Relaxed point defects in InAlN2 (Pna21)

Each is one defect in a periodic cell, named by the atoms that it adds and removes. Nearby atoms may have rearranged, and its site needn't be the most stable one. Unless it was free, the lattice is the bulk crystal's, which may come from another functional.

Cu in place of one Al atom (Al39CuIn40N80, charge +1, atomic moments summing to 2.4 μB), relaxed in r2SCAN:
160
Lattice="0 13.2915 0 5.714 6.6458 -10.7188 -11.428 6.6458 -5.3594" pbc="T T T"
N -2.52 12.608 -14.183
N -2.517 19.258 -14.178
N -5.373 23.943 -14.183
N -5.379 17.303 -14.14
N -5.117 14.262 -13.904
N -2.261 15.634 -13.902
N -5.117 20.918 -13.905
N -2.261 22.282 -13.903
In -3.375 10.79 -13.397
In -6.237 12.459 -13.394
In -0.52 12.47 -13.4
Al -3.291 14.123 -13.379
Al -6.166 15.744 -13.384
Al -0.428 15.779 -13.384
In -3.348 17.439 -13.396
In -6.249 19.147 -13.393
In -0.509 19.12 -13.397
Al -3.29 20.777 -13.38
Al -6.15 22.43 -13.385
Al -0.435 22.426 -13.385
N -0.341 9.282 -11.502
N -3.195 13.978 -11.5
N 2.52 13.976 -11.502
N -6.05 15.933 -11.512
N -0.338 15.931 -11.502
N -3.197 20.623 -11.501
N 2.521 20.624 -11.501
N -6.051 22.575 -11.503
N -3.454 10.948 -11.222
N 2.252 10.941 -11.225
N -6.309 12.314 -11.219
N -0.598 12.314 -11.223
N -3.453 17.594 -11.227
N 2.26 17.595 -11.224
N -6.311 18.96 -11.226
N -0.597 18.959 -11.223
In -2.34 9.15 -10.719
In 3.347 9.152 -10.707
Al -5.278 10.802 -10.705
Al 0.424 10.802 -10.704
Al -8.135 12.457 -10.707
Al -2.424 12.457 -10.704
Al 3.25 12.45 -10.69
In -5.192 14.111 -10.718
In 0.51 14.114 -10.718
In -8.05 15.794 -10.717
In -2.337 15.793 -10.715
In 3.372 15.797 -10.718
Al -5.279 17.451 -10.71
Al 0.434 17.451 -10.705
Al -8.14 19.102 -10.704
Al -2.422 19.107 -10.705
Al 3.291 19.101 -10.704
In -5.192 20.761 -10.714
In 0.514 20.758 -10.717
In -8.048 22.436 -10.726
N 3.197 5.959 -8.822
N -5.377 10.652 -8.822
N 0.337 10.651 -8.822
N -8.232 12.607 -8.821
N -2.521 12.606 -8.822
N 3.186 12.601 -8.817
N -5.377 17.298 -8.828
N 0.337 17.298 -8.822
N -8.232 19.251 -8.822
N -2.52 19.252 -8.823
N -5.119 7.622 -8.54
N 0.595 7.622 -8.541
N -7.973 8.985 -8.542
N -2.262 8.989 -8.543
N 3.447 8.988 -8.544
N -5.119 14.27 -8.543
N 0.593 14.267 -8.542
N -7.974 15.635 -8.543
N -2.262 15.636 -8.54
N 3.453 15.633 -8.542
In -9.086 10.783 -8.071
Al -3.291 7.481 -8.026
Al 2.418 7.473 -8.025
Al -6.146 9.133 -8.027
Al -0.437 9.132 -8.026
In -3.376 10.788 -8.04
In 2.327 10.785 -8.027
In -6.23 12.471 -8.045
In -0.524 12.468 -8.04
Al -9.004 14.127 -8.028
Al -3.293 14.125 -8.026
Al 2.416 14.129 -8.025
Al -6.148 15.78 -8.028
Al -0.436 15.779 -8.026
In -9.091 17.435 -8.042
In -3.378 17.436 -8.042
In 2.335 17.433 -8.041
In -6.233 19.114 -8.041
In -0.522 19.115 -8.042
Al -9.005 20.768 -8.028
N -8.911 7.326 -6.143
N -3.194 7.331 -6.143
N 2.522 7.332 -6.142
N -6.049 9.281 -6.143
N -0.339 9.285 -6.143
N -8.909 13.979 -6.143
N -3.196 13.976 -6.143
N 2.519 13.974 -6.143
N -6.05 15.929 -6.145
N -0.338 15.928 -6.142
N 2.264 4.3 -5.861
N -0.595 5.668 -5.861
N -9.111 10.934 -5.881
N -3.455 10.947 -5.863
N 2.26 10.945 -5.857
N -6.311 12.312 -5.866
N -0.598 12.311 -5.862
N -9.166 17.592 -5.865
N -3.454 17.593 -5.864
N -6.31 18.958 -5.864
Al 0.436 4.158 -5.357
Al -2.423 5.811 -5.351
In -5.187 7.459 -5.36
In 0.521 7.47 -5.369
In -8.032 9.115 -5.352
In -2.338 9.149 -5.362
Cu -10.987 10.818 -5.356
In -10.891 14.135 -5.355
In -5.191 14.116 -5.36
In 0.518 14.108 -5.369
In -8.043 15.802 -5.359
In -2.34 15.795 -5.37
In -10.896 7.443 -5.349
Al -5.278 10.803 -5.345
Al 0.432 10.802 -5.344
Al -8.122 12.485 -5.332
Al -2.424 12.457 -5.346
Al -10.989 17.449 -5.345
Al -5.279 17.448 -5.347
Al -8.133 19.096 -5.345
N -5.378 4.007 -3.464
N 0.343 4.013 -3.469
N -2.522 5.96 -3.465
N -5.378 10.653 -3.464
N 0.338 10.653 -3.462
N -2.52 12.607 -3.463
N -5.117 7.622 -3.182
N 0.598 7.626 -3.183
N -2.261 8.989 -3.183
N -5.115 14.272 -3.183
N 0.597 14.27 -3.182
N -2.259 15.639 -3.184
Al -0.433 2.493 -2.706
In -3.381 4.144 -2.687
In -0.518 5.829 -2.717
Al -3.29 7.481 -2.668
Al -0.437 9.136 -2.669
In -3.376 10.789 -2.684
In -0.522 12.469 -2.688
Al -3.289 14.126 -2.667
N -0.361 2.605 -0.796
N -0.343 9.287 -0.784
N -0.631 5.715 -0.526
N -0.597 12.31 -0.508

Sn in place of one N atom (Al16In16N31Sn, charge -1), loosely relaxed in r2SCAN:
64
Lattice="-5.714 -6.6458 5.3594 5.714 -6.6458 5.3594 -5.714 6.6458 5.3594" pbc="T T T"
In -0.706 -1.099 2.796
N -0.337 -4.009 4.584
N -3.194 0.657 4.577
N -3.472 -2.396 4.896
N -0.648 -1.035 5.01
In 0.544 -5.8 5.395
In -2.348 -4.203 5.39
In 3.404 -4.125 5.384
Al -5.306 -2.509 5.389
Al 0.461 -2.512 5.391
Al -2.481 -0.862 5.415
In -5.188 0.807 5.391
In -2.429 2.503 5.398
Al -5.293 4.184 5.372
N 3.073 -7.394 7.234
N 0.394 -2.638 7.246
N -5.386 3.902 7.231
N -2.292 -7.37 7.285
N -5.464 -2.506 7.274
N -2.635 -0.702 7.27
Sn -5.109 -5.725 7.417
N -7.955 2.358 7.519
N -2.317 2.35 7.538
N 0.631 -5.667 7.555
N -2.087 -4.233 7.558
N 3.293 -4.181 7.576
N -5.115 0.982 7.559
In -0.602 -0.867 7.854
In -3.399 -9.072 8.02
In -3.44 -2.579 8.029
In 2.303 -9.218 8.078
In -0.352 -7.52 8.071
Al 2.44 -5.807 8.056
Al -0.314 -4.127 8.076
In -6.256 -0.726 8.086
Al -3.314 0.842 8.084
Al -6.143 2.449 8.071
Al -2.845 -5.829 8.175
Al -6.402 -3.855 8.167
N -0.389 -10.576 9.816
N -8.809 0.663 9.805
N -0.262 -4.023 9.948
N -3.049 -5.924 10.04
N -6.167 -3.91 10.027
N -0.679 -1.09 10.029
N -3.182 0.705 9.961
In 0.479 -12.537 10.247
N -3.448 -8.966 10.198
N -0.561 -7.625 10.221
N -3.479 -2.363 10.188
N -6.275 -0.938 10.234
N -9.175 -2.282 10.282
In -5.186 -5.805 10.522
Al -2.376 -7.502 10.748
In -2.266 -4.068 10.728
Al -5.278 -2.453 10.749
Al -2.437 -0.855 10.699
Al -8.095 -0.799 10.759
N -2.502 -7.333 12.597
N -5.341 -2.672 12.59
N -5.138 -5.675 12.844
Al -3.27 -5.802 13.31
Al -6.2 -4.144 13.324
In -3.428 -9.032 13.469

Sn in place of one N atom (Al16In16N31Sn, charge +1), loosely relaxed in r2SCAN:
64
Lattice="-5.714 -6.6458 5.3594 5.714 -6.6458 5.3594 -5.714 6.6458 5.3594" pbc="T T T"
N -2.265 2.335 2.187
In -0.744 -1.138 2.829
N -0.331 -4.014 4.586
N -3.197 0.656 4.574
N -3.48 -2.381 4.888
N -0.642 -1.045 5.022
In 3.385 -4.133 5.349
In 0.534 -5.81 5.382
In -2.346 -4.174 5.363
Al -5.305 -2.51 5.369
Al 0.472 -2.526 5.395
Al -2.484 -0.858 5.415
In -5.192 0.799 5.386
In -2.415 2.482 5.392
Al -5.295 4.166 5.357
N 3.091 -7.41 7.239
N -5.398 3.9 7.227
N -2.605 -7.194 7.283
Sn -4.94 -5.907 7.331
N 0.47 -2.657 7.252
N -5.423 -2.561 7.267
N -2.608 -0.679 7.265
N -2.067 -4.141 7.544
N -7.975 2.373 7.55
N -2.325 2.361 7.534
N 0.609 -5.681 7.55
N -5.127 0.961 7.556
In -0.584 -0.908 7.851
In -3.431 -9.119 8.037
In -0.459 -7.489 8.049
In -3.407 -2.508 8.05
In 2.249 -9.206 8.08
Al 2.435 -5.851 8.059
Al -0.286 -4.11 8.077
In -6.244 -0.749 8.1
Al -3.317 0.842 8.081
Al -6.154 2.438 8.076
Al -6.314 -3.85 8.204
Al -2.726 -5.639 8.334
N -0.394 -10.59 9.832
N -8.826 0.688 9.805
N -0.285 -4.04 9.948
N -6.116 -3.972 10.018
N -0.684 -1.102 10.026
N -3.193 0.699 9.957
N -3.064 -5.894 10.106
In 0.453 -12.537 10.151
N -3.444 -8.962 10.198
N -0.584 -7.629 10.199
N -3.499 -2.348 10.206
N -9.166 -2.31 10.267
N -6.321 -0.955 10.27
In -5.183 -5.843 10.611
Al -2.438 -0.852 10.7
Al -8.153 -0.781 10.722
Al -2.379 -7.506 10.764
In -2.264 -4.014 10.792
Al -5.294 -2.459 10.754
N -2.484 -7.352 12.614
N -5.426 -2.632 12.6
N -5.141 -5.673 12.88
Al -3.261 -5.807 13.315
Al -6.221 -4.138 13.336
In -3.347 -9.095 13.458

Sn in place of one N atom (Al16In16N31Sn, charge +3), loosely relaxed in r2SCAN:
64
Lattice="-5.714 -6.6458 5.3594 5.714 -6.6458 5.3594 -5.714 6.6458 5.3594" pbc="T T T"
N -2.189 2.407 2.22
In -0.455 -0.831 2.727
N -0.375 -3.975 4.604
N -3.202 0.684 4.601
N -3.583 -2.345 4.86
N -0.622 -0.988 4.9
In 0.566 -5.744 5.344
Al -2.434 -0.831 5.347
In -5.222 -5.832 5.368
In -2.361 -4.177 5.365
In 3.379 -4.142 5.393
Al 0.425 -2.49 5.406
In -5.206 0.795 5.364
In -2.396 2.519 5.351
Al -5.293 4.158 5.371
Sn -4.743 -2.134 6.744
N -2.649 -7.399 7.245
N 3.286 -7.246 7.302
N 0.336 -2.624 7.278
N -2.725 -0.835 7.268
N -5.403 4.03 7.252
N 0.309 -9.238 7.539
N -5.111 -5.668 7.548
N 0.717 -5.614 7.497
N -2.101 -4.502 7.52
N -2.315 2.277 7.491
N -5.145 1.087 7.557
N -7.99 2.31 7.637
In 2.489 -9.11 7.782
In -0.652 -7.194 7.815
In -0.562 -0.857 8.035
In -3.402 -9.22 8.062
Al -3.309 -5.86 8.06
Al 2.477 -5.777 8.091
Al -0.329 -4.176 8.06
Al -3.356 0.81 8.066
Al -6.159 2.554 8.097
Al -6.159 -4.315 8.223
In -6.411 -0.549 8.196
In -2.983 -2.833 8.511
Al 0.331 -9.082 9.529
N -0.398 -10.72 9.883
N -3.228 -5.983 9.935
N -0.347 -4.019 9.946
N -8.948 0.669 9.947
N -3.177 0.67 9.935
N -0.65 -7.576 9.995
N -6.044 -3.985 10.04
N -3.468 -9.022 10.235
N -9.194 -2.353 10.188
N -0.615 -0.985 10.199
N -6.322 -0.949 10.362
N -3.408 -2.399 10.564
Al -2.431 -7.511 10.689
In -5.192 -5.861 10.743
Al -8.215 -0.855 10.749
Al -2.383 -0.784 10.794
In -2.25 -4.339 10.861
Al -5.302 -2.479 10.873
N -2.572 -7.279 12.576
N -5.177 -5.719 12.884
In -3.376 -9.107 13.387
Al -3.375 -5.816 13.445
Al -6.257 -4.3 13.366

Sn in place of one N atom (Al16In16N31Sn, atomic moments summing to 0.7 μB), loosely relaxed in r2SCAN:
64
Lattice="-5.714 -6.6458 5.3594 5.714 -6.6458 5.3594 -5.714 6.6458 5.3594" pbc="T T T"
In -0.733 -1.096 2.813
N -0.335 -4.013 4.587
N -3.194 0.653 4.576
N -3.474 -2.396 4.896
N -0.644 -1.038 5.016
In 0.538 -5.808 5.392
In -2.345 -4.196 5.383
In 3.391 -4.129 5.367
Al -5.305 -2.514 5.38
Al 0.465 -2.52 5.392
Al -2.483 -0.864 5.416
In -5.189 0.8 5.387
In -2.429 2.487 5.403
Al -5.292 4.178 5.37
N 3.071 -7.403 7.236
N 0.422 -2.648 7.249
N -5.387 3.926 7.239
N -2.387 -7.314 7.289
N -5.447 -2.543 7.274
N -2.629 -0.696 7.27
Sn -5.082 -5.746 7.378
N -7.959 2.361 7.532
N -2.319 2.352 7.541
N 0.621 -5.674 7.555
N -2.079 -4.199 7.555
N 3.348 -4.234 7.565
N -5.117 0.982 7.555
In -0.598 -0.888 7.854
In -3.401 -9.09 8.031
In -3.421 -2.555 8.04
In 2.28 -9.218 8.08
In -0.397 -7.511 8.064
Al 2.431 -5.83 8.059
Al -0.303 -4.125 8.081
In -6.245 -0.73 8.086
Al -3.314 0.841 8.086
Al -6.144 2.455 8.073
Al -2.809 -5.757 8.23
Al -6.399 -3.818 8.209
N -0.394 -10.583 9.823
N -8.814 0.665 9.814
N -0.267 -4.03 9.954
N -6.143 -3.947 10.032
N -0.68 -1.096 10.031
N -3.187 0.7 9.962
N -3.059 -5.918 10.061
In 0.469 -12.541 10.191
N -3.447 -8.967 10.2
N -0.567 -7.631 10.218
N -3.484 -2.362 10.196
N -6.288 -0.954 10.239
N -9.168 -2.299 10.278
In -5.18 -5.829 10.576
Al -2.438 -0.857 10.702
Al -2.376 -7.507 10.755
In -2.264 -4.054 10.752
Al -5.279 -2.459 10.753
Al -8.109 -0.8 10.75
N -2.492 -7.344 12.605
N -5.374 -2.661 12.594
N -5.136 -5.68 12.867
Al -3.26 -5.807 13.318
Al -6.208 -4.144 13.329
In -3.403 -9.055 13.467

Sn in place of one N atom (Al16In16N31Sn, charge +2, atomic moments summing to 0.7 μB), loosely relaxed in r2SCAN:
64
Lattice="-5.714 -6.6458 5.3594 5.714 -6.6458 5.3594 -5.714 6.6458 5.3594" pbc="T T T"
N -2.256 2.343 2.235
In -0.483 -0.89 2.742
N -0.378 -3.98 4.602
N -3.211 0.664 4.618
N -3.621 -2.332 4.911
N -0.639 -1.01 4.9
In 0.565 -5.753 5.333
In -5.215 -5.825 5.392
In -2.365 -4.147 5.402
In 3.381 -4.136 5.407
Al 0.424 -2.493 5.415
Al -2.452 -0.839 5.428
In -5.211 0.767 5.39
In -2.416 2.513 5.361
Al -5.281 4.154 5.385
Sn -5.083 -2.548 6.747
N -2.66 -7.35 7.233
N 3.257 -7.275 7.31
N 0.363 -2.623 7.288
N -2.483 -0.71 7.318
N -5.381 4.001 7.261
N 0.311 -9.227 7.522
N 0.682 -5.61 7.494
N -2.308 2.325 7.501
N -5.145 -5.745 7.587
N -2.14 -4.419 7.571
N -5.105 1.05 7.571
N -7.954 2.312 7.581
In 2.484 -9.145 7.796
In -0.669 -7.183 7.8
In -3.39 -9.181 8.07
Al -3.324 -5.818 8.078
Al 2.429 -5.816 8.107
Al -0.349 -4.155 8.076
In -0.472 -0.819 8.066
In -6.316 -0.642 8.149
Al -3.296 0.814 8.074
Al -6.136 2.518 8.087
Al -6.235 -4.409 8.233
In -3.06 -2.58 8.354
Al 0.324 -9.053 9.514
N -0.403 -10.719 9.854
N -3.235 -5.974 9.946
N -8.943 0.701 9.948
N -0.671 -7.555 9.97
N -6.064 -4.001 10.033
N -0.318 -4.026 9.959
N -3.168 0.685 9.955
N -3.465 -9.011 10.244
N -9.187 -2.34 10.194
N -0.596 -0.98 10.235
N -6.325 -0.947 10.356
N -3.417 -2.375 10.498
Al -2.433 -7.492 10.705
In -5.203 -5.879 10.744
Al -8.209 -0.834 10.736
In -2.274 -4.27 10.774
Al -5.3 -2.476 10.839
Al -2.382 -0.787 10.797
N -2.555 -7.276 12.593
N -5.122 -5.671 12.875
Al -6.243 -4.285 13.342
In -3.346 -9.113 13.39
Al -3.328 -5.797 13.435

Fe in place of one In atom (Al16FeIn15N32, charge -1, atomic moments summing to 3.7 μB), loosely relaxed in r2SCAN:
64
Lattice="-5.714 -6.6458 5.3594 5.714 -6.6458 5.3594 -5.714 6.6458 5.3594" pbc="T T T"
N -2.265 2.347 2.171
In -0.502 -0.789 2.613
N -0.356 -4.005 4.584
N -3.187 0.688 4.581
N -0.586 -0.977 4.823
N -3.44 -2.331 4.862
In -2.391 -4.185 5.344
In 3.456 -4.183 5.339
Fe -5.2 -5.819 5.36
In 0.512 -5.816 5.36
Al -5.266 -2.505 5.367
Al 0.43 -2.485 5.372
Al -2.4 -0.832 5.372
In -5.192 0.826 5.353
In -2.323 2.512 5.354
Al -5.276 4.18 5.377
N -2.522 -7.339 7.25
N 3.177 -7.33 7.261
N -5.376 -2.619 7.256
N 0.324 -2.615 7.262
N -2.493 -0.678 7.26
N -5.373 3.997 7.26
N -5.124 -5.663 7.466
N 0.593 -5.659 7.546
N -2.265 -4.302 7.533
N -5.115 0.981 7.536
N -7.979 2.341 7.535
N -2.252 2.345 7.541
In -3.376 -9.151 8.046
In 2.339 -9.146 8.042
In -0.528 -7.47 8.028
Al -3.322 -5.812 8.009
Al -6.137 -4.17 8.012
Al -0.445 -4.144 8.048
In -3.372 -2.496 8.028
In -6.244 -0.816 8.039
Al 2.423 -5.805 8.056
In -0.495 -0.78 8.116
Al -3.287 0.835 8.052
Al -6.155 2.488 8.059
N -0.268 -10.693 9.943
N -3.191 -5.97 9.907
N -6.045 -4.003 9.908
N -0.342 -3.998 9.935
N -8.998 0.686 9.934
N -3.21 0.68 9.933
N -3.441 -9.016 10.23
N -0.591 -7.627 10.211
N -9.163 -2.355 10.208
N -3.454 -2.34 10.213
N -6.332 -0.968 10.221
N -0.575 -0.938 10.277
Al -2.422 -7.487 10.722
In -5.193 -5.828 10.69
In -2.345 -4.151 10.709
Al -5.287 -2.483 10.722
Al -8.185 -0.808 10.719
Al -2.41 -0.825 10.737
N -2.524 -7.324 12.605
N -5.374 -2.637 12.608
N -5.116 -5.661 12.846
In -3.379 -9.147 13.384
Al -3.316 -5.812 13.422
Al -6.129 -4.168 13.427

Fe in place of one In atom (Al16FeIn15N32, charge +1, atomic moments summing to 3.7 μB), loosely relaxed in r2SCAN:
64
Lattice="-5.714 -6.6458 5.3594 5.714 -6.6458 5.3594 -5.714 6.6458 5.3594" pbc="T T T"
N -2.26 2.346 2.169
In -0.511 -0.81 2.635
N -0.377 -4.025 4.586
N -3.188 0.696 4.59
N -3.444 -2.331 4.849
N -0.582 -0.977 4.818
In -2.388 -4.141 5.349
In -5.198 0.827 5.343
Fe -5.188 -5.813 5.358
In 0.522 -5.818 5.369
In 3.414 -4.179 5.36
Al -5.246 -2.489 5.388
Al 0.422 -2.497 5.373
Al -2.403 -0.828 5.369
In -2.304 2.499 5.367
Al -5.253 4.163 5.389
N -2.536 -7.343 7.249
N 3.196 -7.319 7.265
N -5.15 -5.65 7.318
N -5.366 -2.611 7.259
N 0.324 -2.624 7.262
N -2.491 -0.68 7.263
N -5.378 4 7.262
N -2.274 -4.3 7.517
N -5.11 0.985 7.527
N 0.592 -5.662 7.552
N -7.991 2.331 7.56
N -2.232 2.35 7.573
In 2.341 -9.134 8.029
In -0.532 -7.467 8.026
Al -3.3 -5.809 7.996
Al -6.153 -4.135 8.008
Al -0.448 -4.149 8.05
In -3.366 -2.487 8.04
In -6.238 -0.805 8.028
Al -3.285 0.836 8.049
In -3.379 -9.16 8.05
Al 2.423 -5.802 8.065
In -0.493 -0.793 8.054
Al -6.157 2.481 8.054
N -3.216 -5.976 9.887
N -6.022 -4.001 9.895
N -0.366 -3.975 9.938
N -3.191 0.686 9.933
N -0.192 -10.802 10.007
N -9.144 0.673 9.962
N -3.44 -9.032 10.231
N -0.603 -7.655 10.207
N -9.161 -2.379 10.205
N -3.422 -2.314 10.225
N -6.353 -0.948 10.215
N -0.457 -0.82 10.297
Al -2.432 -7.491 10.724
In -5.203 -5.828 10.695
In -2.361 -4.16 10.719
Al -5.28 -2.472 10.724
Al -8.195 -0.86 10.739
Al -2.4 -0.795 10.758
N -2.532 -7.323 12.617
N -5.376 -2.64 12.616
N -5.123 -5.669 12.843
In -3.38 -9.158 13.382
Al -3.337 -5.814 13.388
Al -6.109 -4.18 13.409

Fe in place of one In atom (Al16FeIn15N32, charge +3, atomic moments summing to 1.9 μB), loosely relaxed in r2SCAN:
64
Lattice="-5.714 -6.6458 5.3594 5.714 -6.6458 5.3594 -5.714 6.6458 5.3594" pbc="T T T"
N -2.265 2.342 2.162
In -0.545 -0.858 2.663
N -0.37 -4.023 4.584
N -3.197 0.7 4.591
N -3.448 -2.334 4.832
N -0.581 -0.97 4.825
In -5.204 0.832 5.337
Fe -5.183 -5.815 5.362
In 0.501 -5.82 5.381
In 3.348 -4.188 5.369
In -2.354 -4.089 5.365
Al -5.22 -2.481 5.41
Al 0.429 -2.498 5.373
Al -2.416 -0.821 5.367
In -2.3 2.488 5.362
Al -5.213 4.155 5.406
N -5.106 -5.662 7.149
N -2.516 -7.36 7.26
N 3.2 -7.31 7.265
N -5.353 -2.615 7.26
N 0.329 -2.619 7.265
N -2.504 -0.684 7.262
N -5.379 4.009 7.261
N -2.266 -4.287 7.512
N -5.119 0.988 7.511
N 0.587 -5.662 7.563
N -8 2.325 7.587
N -2.237 2.346 7.574
In 2.338 -9.137 8.019
In -0.511 -7.476 8.035
Al -3.219 -5.816 7.992
Al -6.184 -4.095 7.992
In -6.236 -0.796 8.026
In -0.5 -0.787 7.979
Al -3.3 0.836 8.039
In -3.374 -9.166 8.059
Al 2.414 -5.798 8.071
Al -0.442 -4.14 8.054
In -3.359 -2.486 8.062
Al -6.162 2.475 8.055
N -3.206 -5.976 9.873
N -6.011 -4.014 9.867
N -0.375 -3.937 9.943
N -3.213 0.69 9.923
N -0.179 -10.935 10.054
N -9.237 0.68 10.056
N -3.44 -9.03 10.232
N -0.606 -7.687 10.211
N -9.15 -2.371 10.199
N -3.413 -2.313 10.24
N -6.355 -0.951 10.211
N -0.41 -0.671 10.316
Al -2.433 -7.496 10.73
In -5.187 -5.827 10.683
In -2.36 -4.16 10.735
Al -5.278 -2.477 10.72
Al -8.168 -0.893 10.771
Al -2.451 -0.769 10.767
N -2.535 -7.319 12.633
N -5.379 -2.657 12.622
N -5.124 -5.675 12.83
In -3.377 -9.154 13.381
Al -3.353 -5.812 13.374
Al -6.124 -4.205 13.37

Fe in place of one In atom (Al16FeIn15N32, charge -3), loosely relaxed in r2SCAN:
64
Lattice="-5.714 -6.6458 5.3594 5.714 -6.6458 5.3594 -5.714 6.6458 5.3594" pbc="T T T"
N -2.231 2.347 2.178
In -0.475 -0.749 2.569
N -0.437 -3.998 4.611
N -3.172 0.704 4.578
N -3.449 -2.247 4.831
N -0.592 -0.99 4.823
In 3.49 -4.198 5.339
In 0.484 -5.791 5.363
In -2.543 -4.192 5.41
Al -5.232 -2.535 5.381
Al 0.4 -2.497 5.387
Al -2.387 -0.812 5.372
In -5.179 0.789 5.371
In -2.329 2.51 5.382
Al -5.298 4.177 5.378
Fe -4.861 -5.47 5.538
N -2.522 -7.308 7.244
N 3.185 -7.313 7.245
N -5.373 -2.588 7.27
N 0.343 -2.615 7.273
N -2.493 -0.646 7.257
N -5.382 3.993 7.264
N 0.615 -5.654 7.548
N -5.066 -5.585 7.489
N -7.986 2.343 7.515
N -2.205 -4.271 7.626
N -5.115 1.006 7.558
N -2.238 2.356 7.575
In 2.353 -9.131 8.039
In -0.521 -7.462 8.045
Al -3.277 -5.77 8.033
Al -6.119 -4.134 8.043
In -3.351 -2.47 8.047
In -3.387 -9.134 8.061
Al 2.444 -5.799 8.057
Al -0.4 -4.136 8.085
In -6.243 -0.791 8.056
Al -3.287 0.847 8.069
Al -6.181 2.502 8.084
In -0.482 -0.764 8.15
N -0.204 -10.73 9.946
N -3.179 -5.982 9.92
N -6.057 -3.985 9.929
N -9.004 0.604 9.856
N -3.22 0.682 9.943
N -0.292 -4.038 9.963
N -3.457 -9.034 10.243
N -0.596 -7.663 10.221
N -9.174 -2.371 10.221
N -3.498 -2.333 10.226
N -6.346 -0.97 10.236
N -0.653 -1.049 10.238
Al -2.423 -7.51 10.721
In -5.202 -5.843 10.65
In -2.327 -4.129 10.683
Al -5.302 -2.475 10.74
Al -8.197 -0.828 10.715
Al -2.417 -0.84 10.725
N -2.516 -7.326 12.591
N -5.379 -2.635 12.62
N -5.114 -5.652 12.803
In -3.369 -9.147 13.387
Al -3.321 -5.814 13.385
Al -6.106 -4.177 13.43

Fe in place of one In atom (Al16FeIn15N32, charge -2, atomic moments summing to 1.2 μB), relaxed in r2SCAN:
64
Lattice="-5.714 -6.6458 5.3594 5.714 -6.6458 5.3594 -5.714 6.6458 5.3594" pbc="T T T"
N -2.251 2.341 2.173
In -0.499 -0.789 2.609
N -0.361 -4.006 4.577
N -3.187 0.685 4.575
N -0.599 -0.986 4.818
N -3.451 -2.329 4.86
In -2.395 -4.178 5.344
In 3.462 -4.177 5.34
In -5.198 0.82 5.35
Fe -5.148 -5.81 5.398
In 0.515 -5.819 5.358
Al -5.272 -2.516 5.368
Al 0.421 -2.487 5.37
Al -2.406 -0.835 5.37
In -2.329 2.512 5.361
Al -5.287 4.189 5.373
N -2.529 -7.33 7.248
N 3.18 -7.323 7.25
N -5.374 -2.628 7.253
N 0.32 -2.621 7.254
N -2.5 -0.67 7.252
N -5.377 3.993 7.253
N -5.117 -5.654 7.489
N 0.601 -5.655 7.543
N -2.257 -4.307 7.531
N -5.112 0.983 7.537
N -7.977 2.338 7.537
N -2.241 2.341 7.55
In -3.377 -9.153 8.047
In 2.336 -9.143 8.036
In -0.528 -7.466 8.031
Al -3.316 -5.807 8.022
Al -6.131 -4.169 8.026
Al -0.439 -4.146 8.05
In -3.364 -2.493 8.031
In -6.244 -0.817 8.037
Al 2.429 -5.804 8.053
In -0.501 -0.785 8.115
Al -3.285 0.837 8.052
Al -6.154 2.488 8.055
N -0.251 -10.707 9.943
N -3.189 -5.973 9.913
N -6.048 -3.992 9.917
N -0.336 -3.995 9.932
N -9.007 0.682 9.928
N -3.2 0.68 9.93
N -3.45 -9.016 10.231
N -0.6 -7.639 10.215
N -9.176 -2.351 10.205
N -3.462 -2.327 10.215
N -6.345 -0.968 10.221
N -0.572 -0.933 10.27
Al -2.427 -7.492 10.727
In -5.201 -5.833 10.677
In -2.344 -4.143 10.708
Al -5.291 -2.475 10.726
Al -8.195 -0.815 10.722
Al -2.399 -0.824 10.73
N -2.531 -7.32 12.607
N -5.381 -2.641 12.606
N -5.114 -5.662 12.841
In -3.382 -9.155 13.377
Al -3.319 -5.808 13.42
Al -6.119 -4.173 13.433

Fe in place of one In atom (Al16FeIn15N32, atomic moments summing to 4.6 μB), relaxed in r2SCAN:
64
Lattice="-5.714 -6.6458 5.3594 5.714 -6.6458 5.3594 -5.714 6.6458 5.3594" pbc="T T T"
N -2.257 2.343 2.171
In -0.504 -0.794 2.623
N -0.364 -4.013 4.58
N -3.192 0.691 4.581
N -0.588 -0.973 4.817
N -3.45 -2.337 4.852
In -2.378 -4.159 5.348
In -5.199 0.828 5.345
Fe -5.186 -5.814 5.362
In 0.516 -5.818 5.363
In 3.411 -4.173 5.35
Al -5.265 -2.512 5.373
Al 0.424 -2.488 5.367
Al -2.409 -0.833 5.365
In -2.317 2.505 5.357
Al -5.269 4.187 5.376
N -2.523 -7.341 7.254
N 3.191 -7.323 7.256
N -5.37 -2.622 7.255
N 0.326 -2.619 7.258
N -2.5 -0.68 7.255
N -5.379 4.006 7.255
N -5.108 -5.651 7.378
N 0.593 -5.66 7.548
N -2.264 -4.298 7.526
N -5.118 0.985 7.528
N -7.987 2.334 7.552
N -2.247 2.347 7.551
In -3.38 -9.154 8.045
In 2.342 -9.14 8.033
In -0.526 -7.469 8.03
Al -3.298 -5.808 8.01
Al -6.138 -4.157 8.01
Al -0.444 -4.144 8.049
In -3.368 -2.493 8.034
In -6.237 -0.814 8.033
Al -3.291 0.836 8.045
Al 2.423 -5.805 8.057
In -0.504 -0.793 8.072
Al -6.157 2.489 8.052
N -3.204 -5.971 9.903
N -6.03 -4.012 9.903
N -0.352 -3.978 9.936
N -3.206 0.683 9.928
N -0.262 -10.764 9.98
N -9.052 0.676 9.978
N -3.446 -9.015 10.227
N -0.599 -7.647 10.211
N -9.162 -2.36 10.206
N -3.437 -2.329 10.22
N -6.332 -0.967 10.218
N -0.529 -0.86 10.271
Al -2.428 -7.487 10.728
In -5.195 -5.832 10.71
In -2.35 -4.156 10.718
Al -5.278 -2.484 10.726
Al -8.174 -0.835 10.732
Al -2.403 -0.809 10.737
N -2.528 -7.321 12.619
N -5.377 -2.645 12.617
N -5.119 -5.666 12.863
In -3.378 -9.153 13.382
Al -3.324 -5.814 13.429
Al -6.129 -4.176 13.428
